Relaxed structures: Ag8In4B4PSe15

A second P atom was put on Se sites at different distances from the first, in P-doped Ag2InBSe4. All runs used one cell of 32 atoms, in which the atoms and the lattice relaxed.

Ag8In4B4PSe15 (P1), relaxed in r2SCAN:
32
Lattice="5.9433 -5.8795 0.0132 -5.9023 -5.8387 0.021 0.0279 -5.8268 -10.6842" pbc="T T T"
In 3.019 -14.599 -10.623
Se -1.173 -13.395 -9.166
Se -4.659 -9.979 -9.164
Se 1.251 -9.971 -9.105
Se -1.201 -7.496 -9.043
B 0.014 -14.662 -8.011
Ag -2.989 -11.764 -7.974
B 0.029 -8.757 -7.922
Ag 3.118 -11.542 -7.763
Se 1.277 -13.396 -6.889
P 4.81 -9.952 -6.903
Se -1.215 -10.009 -6.838
Se 1.26 -7.618 -6.73
Ag 3.125 -9.055 -5.476
In 0.029 -5.706 -5.419
In 0.043 -11.709 -5.308
Ag -2.941 -8.716 -5.335
Se 4.15 -7.109 -3.899
Se -1.687 -6.975 -3.845
Se 1.765 -4.609 -3.793
Se 1.742 -10.474 -3.75
Ag -0.054 -8.725 -2.653
B 2.978 -5.867 -2.687
B -2.94 -5.829 -2.661
Ag -0.058 -2.887 -2.709
Se -1.674 -10.535 -1.496
Se -4.139 -7.099 -1.532
Se 1.771 -7.087 -1.521
Se -1.721 -4.614 -1.486
Ag 0.046 -5.851 -0.012
In 2.979 -2.97 0.006
Ag 0.024 -0.094 -0.027

Ag8In4B4PSe15 (P1), relaxed in PBEsol:
32
Lattice="5.8416 -5.7716 0.0165 -5.8078 -5.7381 0.026 0.0258 -5.7157 -10.7278" pbc="T T T"
In -2.868 -8.554 -10.676
In 2.961 -8.639 -10.715
Se -1.162 -13.11 -9.182
Se -4.59 -9.822 -9.201
Se 1.225 -9.818 -9.128
Se -1.181 -7.32 -9.06
B 0.014 -14.384 -8.044
Ag -2.957 -11.536 -7.998
B 0.028 -8.594 -7.952
Ag 3.044 -11.328 -7.779
Se 1.285 -13.157 -6.917
Se -1.227 -9.825 -6.87
P 4.713 -9.762 -6.945
Se 1.274 -7.482 -6.764
Ag 3.046 -8.935 -5.492
Ag -2.892 -8.563 -5.35
In 0.03 -5.592 -5.442
In 0.035 -11.502 -5.323
Se 4.057 -7.014 -3.925
Se -1.659 -6.874 -3.855
Se 1.732 -4.484 -3.797
Se 1.701 -10.257 -3.742
Ag -0.062 -8.562 -2.653
B 2.927 -5.758 -2.701
B -2.891 -5.727 -2.664
Ag -0.071 -2.816 -2.726
Se -1.615 -10.356 -1.508
Se -4.097 -6.979 -1.538
Se 1.714 -6.956 -1.533
Se -1.656 -4.534 -1.501
Ag 0.045 -5.752 -0.004
Ag 0.018 -0.105 -0.023

Ag4In2B2PSe7 (P1), close pair, relaxed in r2SCAN:
32
Lattice="5.8415 -5.863 0.0077 -5.8448 -5.8668 0.0195 0.0099 -5.8394 -10.7144" pbc="T T T"
In 2.79 -14.64 -10.581
Ag -5.561 -11.64 -10.565
Se 1.208 -10.009 -9.174
Se -1.183 -7.512 -9.178
Se -1.234 -13.426 -9.137
P -4.682 -9.967 -9.102
Ag -3.095 -11.638 -8.21
B -0.004 -14.725 -7.997
B -0.008 -8.765 -8.032
Ag 3.076 -11.584 -7.844
Se 1.241 -13.414 -6.904
Se -1.263 -10.009 -6.931
P 4.683 -9.96 -6.908
Se 1.231 -7.617 -6.842
Ag 3.024 -9.001 -5.472
In -0.012 -11.725 -5.366
In 0.021 -5.724 -5.433
Ag -2.883 -8.716 -5.321
Se 4.097 -7.11 -3.894
Se 1.677 -10.491 -3.796
Se -1.648 -7.001 -3.823
Se 1.763 -4.61 -3.808
B -2.926 -5.858 -2.663
B 2.932 -5.882 -2.672
Ag -0.083 -2.977 -2.711
Ag -0.08 -8.8 -2.629
Se -4.143 -7.14 -1.562
Se 1.697 -7.083 -1.531
Se -1.775 -4.617 -1.465
Se -1.648 -10.608 -1.437
Ag -0.044 -5.893 0.001
In 2.938 -2.964 -0.012

Ag4In2B2PSe7 (P1), close pair, relaxed in PBEsol:
32
Lattice="5.7474 -5.773 0.0009 -5.745 -5.7711 0.0283 0.0267 -5.7451 -10.743" pbc="T T T"
In 2.761 -14.414 -10.611
Ag -5.423 -11.479 -10.582
Se 1.206 -9.873 -9.186
Se -1.144 -7.355 -9.189
Se -1.19 -13.169 -9.15
P -4.593 -9.82 -9.108
Ag -3.032 -11.462 -8.221
B 0.006 -8.621 -8.052
B 0.005 -14.475 -8.021
Ag 3.017 -11.414 -7.87
Se -1.257 -9.85 -6.963
P 4.583 -9.793 -6.95
Se 1.268 -13.212 -6.924
Se 1.253 -7.497 -6.868
Ag 2.97 -8.874 -5.475
In 0.03 -5.616 -5.459
In 0.006 -11.536 -5.381
Ag -2.807 -8.589 -5.334
Se 4.025 -7.021 -3.913
Se 1.655 -10.293 -3.786
Se -1.61 -6.906 -3.832
Se 1.743 -4.499 -3.809
B -2.869 -5.764 -2.664
B 2.892 -5.787 -2.682
Ag -0.09 -2.923 -2.729
Ag -0.091 -8.66 -2.628
Se -4.091 -7.034 -1.57
Se 1.649 -6.974 -1.549
Se -1.708 -4.545 -1.469
Se -1.574 -10.453 -1.432
Ag -0.021 -5.797 0.001
In 2.899 -2.923 -0.012

Ag4In2B2PSe7 (P1), middle pair, relaxed in r2SCAN:
32
Lattice="5.924 -5.7809 0.0525 -5.9169 -5.7741 0.0769 0.0262 -5.6552 -10.6463" pbc="T T T"
In 2.975 -8.578 -10.618
Ag -0.02 -5.949 -10.623
In -2.832 -8.385 -10.427
Se -4.706 -9.763 -9.234
Se -1.232 -13.115 -9.035
Se 1.199 -9.715 -9.05
P -1.117 -7.234 -8.947
B -0.034 -14.439 -7.966
Ag -3.099 -11.435 -7.899
B -0.028 -8.456 -7.856
Ag 3.184 -11.447 -7.803
P 4.796 -9.835 -6.901
Se 1.246 -13.224 -6.798
Se -1.223 -9.783 -6.782
Se 1.299 -7.434 -6.655
Ag 3.123 -8.954 -5.448
In 0.056 -5.579 -5.325
In 0.026 -11.48 -5.248
Ag -2.959 -8.61 -5.234
Se 4.131 -6.963 -3.918
Se -1.704 -6.829 -3.79
Se 1.715 -10.258 -3.665
Se 1.736 -4.459 -3.69
Ag -0.119 -8.562 -2.561
B 2.958 -5.756 -2.644
B -2.95 -5.69 -2.591
Ag -0.165 -2.776 -2.615
Se -4.143 -6.988 -1.488
Se 1.798 -7.006 -1.48
Se -1.671 -10.402 -1.404
Se -1.734 -4.522 -1.376
Ag 0.047 -5.837 0.024

Ag4In2B2PSe7 (P1), middle pair, relaxed in PBEsol:
32
Lattice="5.8035 -5.6818 0.0493 -5.8099 -5.689 0.0558 0.0029 -5.5884 -10.7248" pbc="T T T"
In 2.902 -8.471 -10.692
Ag -0.082 -5.848 -10.674
In -2.781 -8.294 -10.534
Se -4.634 -9.674 -9.288
Se -1.225 -12.893 -9.129
Se 1.162 -9.619 -9.099
P -1.152 -7.126 -8.993
B -0.05 -14.21 -8.043
Ag -3.02 -11.273 -7.973
Ag 3.07 -11.246 -7.877
B -0.05 -8.346 -7.933
P 4.656 -9.653 -6.965
Se 1.245 -13.021 -6.899
Se -1.246 -9.64 -6.841
Se 1.282 -7.321 -6.747
Ag 3.01 -8.829 -5.479
In 0.022 -5.488 -5.387
In 0.011 -11.331 -5.311
Ag -2.936 -8.48 -5.29
Se 4.028 -6.898 -3.939
Se -1.69 -6.772 -3.823
Se 1.655 -10.089 -3.699
Se 1.685 -4.376 -3.726
B 2.89 -5.675 -2.679
Ag -0.111 -8.432 -2.594
B -2.908 -5.623 -2.622
Ag -0.141 -2.73 -2.644
Se -1.626 -10.249 -1.458
Se -4.112 -6.878 -1.494
Se 1.726 -6.897 -1.501
Se -1.676 -4.466 -1.429
Ag 0.05 -5.716 0.017

Ag4In2B2PSe7 (P1), far pair, relaxed in r2SCAN:
32
Lattice="5.7779 -5.9359 0.0753 -5.7946 -5.9534 -0.115 -0.1877 -5.9816 -10.6827" pbc="T T T"
Ag -0.254 -11.886 -10.651
In 2.6 -14.93 -10.624
Ag 5.437 -11.884 -10.56
Se -1.436 -13.694 -9.202
Se -4.885 -10.259 -9.153
Se 1.038 -10.206 -9.157
Se -1.415 -7.798 -9.161
Ag -2.978 -11.823 -8.06
Ag 2.953 -11.781 -7.956
B -0.14 -8.961 -7.982
B -0.313 -14.907 -7.927
Se 1.04 -13.634 -6.985
Se 1.08 -7.7 -6.866
Se -1.311 -10.175 -6.795
P 4.335 -10.171 -6.755
Ag -3.063 -8.763 -5.388
In -0.143 -5.849 -5.414
In 0.05 -11.893 -5.326
Ag 2.681 -9.088 -5.274
P 1.753 -10.766 -3.853
Se 4.025 -7.231 -3.86
Se -1.689 -7.214 -3.8
Se 1.645 -4.749 -3.839
Ag 0.243 -9.043 -2.951
B 2.877 -5.962 -2.705
B -2.955 -5.945 -2.73
Ag -0.022 -2.967 -2.699
Se -1.658 -10.633 -1.732
Se -4.187 -7.161 -1.581
Se 1.658 -7.15 -1.499
Se -1.748 -4.715 -1.544
In -2.897 -8.914 -0.139

Ag4In2B2PSe7 (P1), far pair, relaxed in PBEsol:
32
Lattice="5.6833 -5.8135 0.0688 -5.7071 -5.8376 -0.0802 -0.1492 -5.8362 -10.746" pbc="T T T"
In 2.612 -14.61 -10.676
Ag -0.181 -11.679 -10.719
Ag 5.398 -11.672 -10.645
Se -1.392 -13.346 -9.206
Se -4.793 -10.046 -9.211
Se 1.034 -10 -9.206
Se -1.379 -7.562 -9.158
Ag -2.955 -11.543 -8.083
B -0.279 -14.583 -7.973
B -0.112 -8.75 -8.017
Ag 2.838 -11.507 -7.942
Se 1.081 -13.359 -6.987
Se 1.122 -7.52 -6.906
Se -1.277 -9.969 -6.838
P 4.277 -9.924 -6.821
Ag -2.97 -8.627 -5.4
In -0.132 -5.704 -5.446
In 0.079 -11.641 -5.305
Ag 2.631 -8.909 -5.332
Se 3.952 -7.104 -3.906
P 1.731 -10.498 -3.814
Se -1.665 -7.075 -3.818
Se 1.62 -4.6 -3.84
Ag 0.195 -8.822 -2.946
B -2.896 -5.815 -2.705
B 2.842 -5.834 -2.731
Ag -0.045 -2.87 -2.713
Se -1.589 -10.44 -1.717
Se -4.12 -7.034 -1.564
Se 1.63 -7.019 -1.534
Se -1.655 -4.625 -1.537
In -2.833 -8.758 -0.099

Ag2InBSe4 (P1), relaxed in r2SCAN:
32
Lattice="5.9296 -5.9289 -0.0005 -5.9295 -5.9292 -0.0015 -0.0008 -5.9304 -10.6896" pbc="T T T"
Se -1.229 -13.603 -9.168
Se -4.701 -10.118 -9.164
Se 1.229 -10.118 -9.164
Se -1.229 -7.674 -9.167
B -0.001 -14.824 -8.019
Ag -2.963 -11.861 -8.019
Ag 2.967 -11.861 -8.018
B -0.001 -8.895 -8.018
Se 1.22 -13.594 -6.872
Se -1.224 -10.123 -6.87
Se 4.706 -10.123 -6.87
Se 1.22 -7.665 -6.871
In -0.001 -11.859 -5.346
Ag -2.966 -8.891 -5.346
Ag 2.964 -8.891 -5.346
In -0.001 -5.93 -5.345
Se 1.736 -10.637 -3.823
Se -1.735 -7.152 -3.819
Se 4.194 -7.152 -3.819
Se 1.736 -4.708 -3.822
Ag 0.003 -8.896 -2.674
B -2.965 -5.93 -2.673
B 2.964 -5.93 -2.673
Ag 0.003 -2.967 -2.673
Se -1.744 -10.629 -1.527
Se -4.188 -7.158 -1.526
Se 1.742 -7.158 -1.525
Se -1.744 -4.7 -1.526
Ag 0 -11.855 -0.002
Ag 0 -5.926 -0.001
In -2.966 -2.965 -0.001
In 2.964 -2.965 0

Ag2InBSe4 (P1), relaxed in PBEsol:
32
Lattice="5.8213 -5.8206 0.0009 -5.8211 -5.8208 -0.0014 -0.0018 -5.8207 -10.7651" pbc="T T T"
Se -1.207 -13.322 -9.222
Se -4.619 -9.965 -9.223
Se 1.202 -9.965 -9.222
Se -1.207 -7.501 -9.222
B -0.001 -14.552 -8.074
Ag -2.908 -11.638 -8.075
Ag 2.913 -11.638 -8.073
B -0.001 -8.732 -8.074
Se 1.231 -13.346 -6.929
Se -1.232 -9.934 -6.924
Se 4.589 -9.934 -6.923
Se 1.231 -7.525 -6.929
In -0.001 -11.643 -5.383
Ag -2.916 -8.73 -5.384
Ag 2.906 -8.73 -5.382
In -0.001 -5.823 -5.383
Se 1.705 -10.412 -3.839
Se -1.707 -7.054 -3.839
Se 4.114 -7.054 -3.838
Se 1.705 -4.591 -3.839
Ag 0.004 -8.728 -2.691
B -2.911 -5.821 -2.692
B 2.911 -5.821 -2.691
Ag 0.004 -2.907 -2.691
Se -1.678 -10.436 -1.547
Se -4.142 -7.024 -1.542
Se 1.68 -7.024 -1.541
Se -1.678 -4.615 -1.547
Ag -0.004 -5.82 0
Ag 5.817 -5.82 0.001
In -2.911 -2.912 -0.001
In 2.91 -2.912 0
